Relaxed crystal structures

Ta2MoN5 (Immm), relaxed in r2SCAN:
{"group": "Immm", "cell": {"a": 3.053, "b": 3.871, "c": 15.927}, "sites": [["Ta", "4i", 0, 0, 0.1828], ["Mo", "2a", 0, 0, 0], ["N", "2d", 0.5, 0, 0.5], ["N", "4j", 0.5, 0, 0.0975], ["N", "4j", 0.5, 0, 0.2783]]}

Ta2MoN5 (Cmcm), relaxed in r2SCAN:
{"group": "Cmcm", "cell": {"a": 3.851, "b": 10.247, "c": 10.174}, "sites": [["Mo", "4c", 0, 0.1952, 0.25], ["Ta", "8f", 0, 0.1336, 0.5601], ["N", "4c", 0, 0.7628, 0.25], ["N", "8f", 0, 0.0477, 0.1212], ["N", "8f", 0, 0.3072, 0.0743]]}

Ta2MoN5 (C2/m), relaxed in r2SCAN:
{"group": "C2/m", "cell": {"a": 10.228, "b": 3.79, "c": 10.352, "beta": 91.81}, "sites": [["Ta", "4i", 0.2036, 0, 0.2512], ["Mo", "4i", 0.1196, 0, 0.553], ["Ta", "4i", 0.1306, 0, 0.939], ["N", "4i", 0.7697, 0, 0.252], ["N", "4i", 0.0516, 0, 0.1177], ["N", "4i", 0.0484, 0, 0.3728], ["N", "4i", 0.3077, 0, 0.0758], ["N", "4i", 0.321, 0, 0.4336]]}

Ta2MoN5 (P21/c), no spin, relaxed in r2SCAN:
{"group": "P2_1/c", "cell": {"a": 5.432, "b": 10.497, "c": 7.562, "beta": 110.39}, "sites": [["Ta", "4e", 0.5956, 0.2437, 0.8976], ["Mo", "4e", 0.7632, 0.5451, 0.9436], ["Ta", "4e", 0.7385, 0.5628, 0.4315], ["N", "4e", 0.4681, 0.2386, 0.1167], ["N", "4e", 0.8964, 0.3714, 0.9839], ["N", "4e", 0.8995, 0.3831, 0.4685], ["N", "4e", 0.3611, 0.4231, 0.8525], ["N", "4e", 0.3754, 0.4337, 0.3331]]}

Ta2MoN5 (P321), relaxed in r2SCAN:
{"group": "P321", "cell": {"a": 5.145, "c": 12.187}, "sites": [["Mo", "3e", 0.6734, 0, 0], ["Ta", "2d", "1/3", "2/3", 0.2272], ["Ta", "2c", 0, 0, 0.3745], ["Ta", "2d", "2/3", "1/3", 0.4147], ["N", "6g", 0.339, -0.017, 0.0983], ["N", "6g", 0.6536, 0.0025, 0.3099], ["N", "3f", 0.3119, 0, 0.5]]}

Ta2MoN5 (P-1), relaxed in r2SCAN:
{"group": "P-1", "cell": {"a": 7.905, "b": 8.874, "c": 6.093, "alpha": 90.62, "beta": 100.83, "gamma": 106.37}, "sites": [["Ta", "2i", 0.3314, 0.6908, 0.4609], ["Ta", "2i", 0.286, 0.6993, 0.95], ["Ta", "2i", 0.0813, 0.3787, 0.6424], ["Ta", "2i", 0.1134, 0.9237, 0.1673], ["Mo", "2i", 0.2921, 0.0637, 0.7078], ["Mo", "2i", 0.2914, 0.3338, 0.1846], ["N", "2i", 0.1055, 0.1452, 0.1278], ["N", "2i", 0.1174, 0.6751, 0.1763], ["N", "2i", 0.2719, 0.4581, 0.95], ["N", "2i", 0.2832, 0.9281, 0.9434], ["N", "2i", 0.1066, 0.1624, 0.6565], ["N", "2i", 0.1143, 0.6341, 0.6414], ["N", "2i", 0.2839, 0.4545, 0.4342], ["N", "2i", 0.2887, 0.9384, 0.4628], ["N", "2i", 0.5077, 0.2746, 0.2349], ["N", "2i", 0.5049, 0.2317, 0.7563]]}

Ta2MoN5 (C2/m), relaxed in r2SCAN:
{"group": "C2/m", "cell": {"a": 10.241, "b": 3.882, "c": 9.785, "beta": 89.05}, "sites": [["Ta", "4i", 0.1357, 0, 0.0561], ["Ta", "4i", 0.788, 0, 0.2641], ["Mo", "4i", 0.0584, 0, 0.3736], ["N", "4i", 0.6868, 0, 0.0649], ["N", "4i", 0.235, 0, 0.2424], ["N", "4i", 0.5891, 0, 0.3507], ["N", "4i", 0.9553, 0, 0.1422], ["N", "4i", 0.8725, 0, 0.4423]]}

Ta2MoN5 (Pnma), relaxed in r2SCAN:
{"group": "Pnma", "cell": {"a": 9.34, "b": 5.934, "c": 5.606}, "sites": [["Ta", "8d", 0.1785, 1.0037, 0.0041], ["Mo", "4c", 1.0045, 0.25, 0.4139], ["N", "8d", 0.1069, 0.0227, 0.6461], ["N", "4c", 0.206, 0.25, 0.2933], ["N", "4c", 0.3151, 0.25, 0.8085], ["N", "4c", 0.0001, 0.25, 0.0427]]}

Ta2MoN5 (C2), no spin, relaxed in r2SCAN:
{"group": "C2", "cell": {"a": 10.159, "b": 3.835, "c": 10.304, "beta": 91.81}, "sites": [["Ta", "4c", 0.2024, -0.01, 0.2509], ["Mo", "4c", 0.1192, 0.0461, 0.5518], ["Ta", "4c", 0.1316, -0.0031, 0.9367], ["N", "4c", 0.771, -0.006, 0.254], ["N", "4c", 0.052, -0.001, 0.1177], ["N", "4c", 0.0495, -0.0278, 0.3726], ["N", "4c", 0.3092, -0.0044, 0.0756], ["N", "4c", 0.3211, -0.002, 0.4376]]}

Ta2MoN5 (P2/c), relaxed in r2SCAN:
{"group": "P2/c", "cell": {"a": 10.313, "b": 3.831, "c": 10.174, "beta": 91.83}, "sites": [["Ta", "4g", 0.2506, 0.2429, 0.4528], ["Mo", "4g", 0.5513, 0.301, 0.3687], ["Ta", "4g", 0.9369, 0.2528, 0.3813], ["N", "4g", 0.2538, 0.2536, 0.0205], ["N", "4g", 0.1175, 0.2558, 0.3021], ["N", "4g", 0.3723, 0.2309, 0.2996], ["N", "4g", 0.0756, 0.2475, 0.5592], ["N", "4g", 0.4371, 0.2459, 0.571]]}

Ta2MoN5 (Pnn2), relaxed in r2SCAN:
{"group": "Pnn2", "cell": {"a": 10.145, "b": 10.335, "c": 3.83}, "sites": [["Ta", "4c", 0.2037, 0.2446, -0.008], ["Mo", "4c", 0.1191, 0.5446, 0.0497], ["Ta", "4c", 0.1304, 0.9312, 0.0009], ["N", "4c", 0.7717, 0.257, -0.0022], ["N", "4c", 0.0534, 0.1151, 0.0004], ["N", "4c", 0.0498, 0.3707, -0.0277], ["N", "4c", 0.3223, 0.0642, 0.0028], ["N", "4c", 0.3075, 0.425, -0.0014]]}

Ta2MoN5 (P21/c), relaxed in r2SCAN:
{"group": "P2_1/c", "cell": {"a": 5.432, "b": 10.497, "c": 7.562, "beta": 110.39}, "sites": [["Ta", "4e", 0.0956, 0.2437, 0.3976], ["Ta", "4e", 0.2385, 0.5628, 0.9316], ["Mo", "4e", 0.2632, 0.5452, 0.4436], ["N", "4e", 0.032, 0.7386, 0.8832], ["N", "4e", 0.1245, 0.5663, 0.1668], ["N", "4e", 0.139, 0.5769, 0.6475], ["N", "4e", 0.3964, 0.1286, 0.984], ["N", "4e", 0.3996, 0.117, 0.4684]]}

Ta2MoN5 (C2), relaxed in r2SCAN:
{"group": "C2", "cell": {"a": 10.159, "b": 3.835, "c": 10.305, "beta": 91.81}, "sites": [["Ta", "4c", 0.2024, -0.01, 0.2509], ["Mo", "4c", 0.1192, 0.0461, 0.5518], ["Ta", "4c", 0.1316, -0.0032, 0.9367], ["N", "4c", 0.771, -0.006, 0.2539], ["N", "4c", 0.052, -0.0011, 0.1177], ["N", "4c", 0.0495, -0.0277, 0.3726], ["N", "4c", 0.3092, -0.0045, 0.0756], ["N", "4c", 0.3212, -0.002, 0.4376]]}

Ta2MoN5 (C2), relaxed in r2SCAN:
{"group": "C2", "cell": {"a": 10.199, "b": 3.989, "c": 9.604, "beta": 89.33}, "sites": [["Ta", "4c", 0.1391, -0.0061, 0.0596], ["Ta", "4c", 0.7884, 0, 0.2659], ["Mo", "4c", 0.0537, 0.0642, 0.3687], ["N", "4c", 0.6834, -0.002, 0.0624], ["N", "4c", 0.2357, -0.0009, 0.2459], ["N", "4c", 0.582, -0.0083, 0.3494], ["N", "4c", 0.9563, -0.0027, 0.1481], ["N", "4c", 0.8679, 0.0011, 0.446]]}

Ta2MoN5 (C2), relaxed in r2SCAN:
{"group": "C2", "cell": {"a": 16.012, "b": 4.01, "c": 6.078, "beta": 100.94}, "sites": [["Mo", "4c", 0.0001, 0.077, 0.7629], ["Ta", "4c", 0.1851, -0.0089, 0.8419], ["Ta", "4c", 0.1848, -0.0084, 0.3435], ["N", "4c", 0.0004, 0.4927, 0.7508], ["N", "4c", 0.0987, 0.0051, 0.05], ["N", "4c", 0.0979, 0.004, 0.5483], ["N", "4c", 0.2818, -0.0062, 0.1406], ["N", "4c", 0.2806, -0.0063, 0.6405]]}

Ta2MoN5 (C2), relaxed in r2SCAN:
{"group": "C2", "cell": {"a": 10.144, "b": 3.932, "c": 19.925, "beta": 89.61}, "sites": [["Ta", "4c", 0.8584, 0, 0.2241], ["Ta", "4c", 0.1937, -0.0014, 0.1305], ["Ta", "4c", 0.8644, -0.0014, 0.03], ["Ta", "4c", 0.1361, -0.0051, 0.2892], ["Mo", "4c", 0.7981, -0.0022, 0.3891], ["Mo", "4c", 0.0587, 0.0741, 0.4351], ["N", "4c", 0.0454, -0.0016, 0.1974], ["N", "4c", 0.3129, -0.0016, 0.2178], ["N", "4c", 0.7612, -0.0015, 0.1307], ["N", "4c", 0.046, -0.0014, 0.0612], ["N", "4c", 0.3091, -0.0014, 0.0385], ["N", "4c", 0.6951, -0.0024, 0.2897], ["N", "4c", 0.2397, 0.0016, 0.3808], ["N", "4c", 0.5829, 0.0087, 0.4279], ["N", "4c", 0.9608, 0.0012, 0.332], ["N", "4c", 0.8661, 0.0124, 0.474]]}

Ta2MoN5 (Pma2), relaxed in r2SCAN:
{"group": "Pma2", "cell": {"a": 10.356, "b": 10.158, "c": 3.826}, "sites": [["Mo", "4d", 0.5481, 0.1196, 0.048], ["Ta", "4d", 0.5613, 0.6309, 0.4904], ["Ta", "2c", 0.25, 0.2032, 0.9799], ["Ta", "2c", 0.25, 0.7028, 0.4936], ["N", "2c", 0.25, 0.7676, 0.9986], ["N", "2c", 0.25, 0.2745, 0.4848], ["N", "4d", 0.3742, 0.0508, 0.9641], ["N", "4d", 0.3813, 0.5508, 0.4869], ["N", "4d", 0.4311, 0.3071, -0.0127], ["N", "4d", 0.4295, 0.8213, 0.4997]]}

Ta2MoN5 (P-1), relaxed in r2SCAN:
{"group": "P-1", "cell": {"a": 3.897, "b": 5.452, "c": 29.884, "alpha": 89.55, "beta": 90.12, "gamma": 69.02}, "sites": [["Ta", "2i", 0.1401, 0.2241, 0.1515], ["Ta", "2i", 0.1348, 0.2308, 0.0207], ["Ta", "2i", 0.1259, 0.242, 0.8069], ["Ta", "2i", 0.1224, 0.2443, 0.675], ["Ta", "2i", 0.2114, 0.0927, 0.2587], ["Ta", "2i", 0.1937, 0.1092, 0.9139], ["Mo", "2i", -0.0652, 0.6264, 0.553], ["Mo", "2i", 0.0764, 0.2332, 0.3616], ["Mo", "2i", 0.2292, 0.0341, 0.5646], ["N", "2i", 0.0535, 0.3938, 0.2129], ["N", "2i", 0.0648, 0.4076, 0.3006], ["N", "2i", 0.0456, 0.408, 0.959], ["N", "2i", 0.0402, 0.4123, 0.8687], ["N", "2i", 0.0511, 0.407, 0.6101], ["N", "2i", 0.1293, 0.2395, 0.5177], ["N", "2i", 0.2411, 0.0207, 0.0861], ["N", "2i", 0.2589, -0.0068, 0.4183], ["N", "2i", 0.2249, 0.0408, 0.7405], ["N", "2i", 0.3156, 0.8754, 0.3206], ["N", "2i", 0.3179, 0.8717, 0.1982], ["N", "2i", 0.308, 0.8832, 0.9745], ["N", "2i", 0.3026, 0.8903, 0.8532], ["N", "2i", 0.3301, 0.8393, 0.6389], ["N", "2i", 0.4243, 0.6561, 0.5438]]}
